Relaxed crystal structures

SrBiMnFeO6 (R3), relaxed in r2SCAN+U+rVV10:
{"group": "R3", "cell": {"a": 5.49, "c": 13.288}, "sites": [["Sr", "3a", 0, 0, 0], ["Bi", "3a", 0, 0, 0.4799], ["Mn", "3a", 0, 0, 0.2517], ["Fe", "3a", 0, 0, 0.7528], ["O", "9b", 0.021, 0.5539, 1.0102], ["O", "9b", 0.1134, 0.3423, 0.8395]]}

MnGeO3 (R-3), relaxed in r2SCAN+U+rVV10:
{"group": "R-3", "cell": {"a": 5.011, "c": 14.331}, "sites": [["Mn", "6c", 0, 0, 0.1364], ["Ge", "6c", 0, 0, 0.3429], ["O", "18f", 0.0129, 0.3824, 0.9258]]}

SrMnGe2O6 (C2/c), relaxed in r2SCAN+U+rVV10:
{"group": "C2/c", "cell": {"a": 10.359, "b": 9.363, "c": 5.506, "beta": 104.6}, "sites": [["Sr", "4e", 0, 0.1908, 0.25], ["Mn", "4e", 0, 0.5933, 0.25], ["Ge", "8f", 0.2179, 0.0958, 0.7805], ["O", "8f", 0.1105, 0.4128, 0.1394], ["O", "8f", 0.1429, 0.2562, 0.681], ["O", "8f", 0.1457, 0.0226, 0.018]]}

MnGeO3 (C2/c), relaxed in r2SCAN+U+rVV10:
{"group": "C2/c", "cell": {"a": 9.901, "b": 9.228, "c": 5.253, "beta": 101.25}, "sites": [["Mn", "4e", 0, 0.2229, 0.25], ["Mn", "4e", 0, 0.5945, 0.25], ["Ge", "8f", 0.2015, 0.0923, 0.783], ["O", "8f", 0.1195, 0.4082, 0.1417], ["O", "8f", 0.1204, 0.2396, 0.6229], ["O", "8f", 0.1423, 0.063, 0.0825]]}

ZnMnGeO4 (P4322), relaxed in r2SCAN+U+rVV10:
{"group": "P4_322", "cell": {"a": 6.023, "c": 8.263}, "sites": [["Mn", "4a", 0, 0.2428, 0], ["Ge", "4b", 0.5, 0.2493, 0], ["Zn", "4c", 0.2545, 0.2545, 0.625], ["O", "8d", 0.0332, 0.2778, 0.2612], ["O", "8d", 0.4806, 0.2751, 0.2304]]}

ZnMn3O7·3H2O (R-3), relaxed in r2SCAN+U+rVV10:
{"group": "R-3", "cell": {"a": 7.527, "c": 20.405}, "sites": [["Zn", "6c", 0, 0, 0.1015], ["Mn", "18f", 0.0514, 0.2435, 0.666], ["O", "6c", 0, 0, 0.2871], ["O", "18f", 0.0445, 0.2389, 0.3812], ["O", "18f", 0.0544, 0.2595, 0.9488], ["O", "18f", 0.0647, 0.2493, 0.1649], ["H", "18f", 0.0221, 0.7121, 0.5215], ["H", "18f", 0.0032, 0.7739, 0.7925]]}
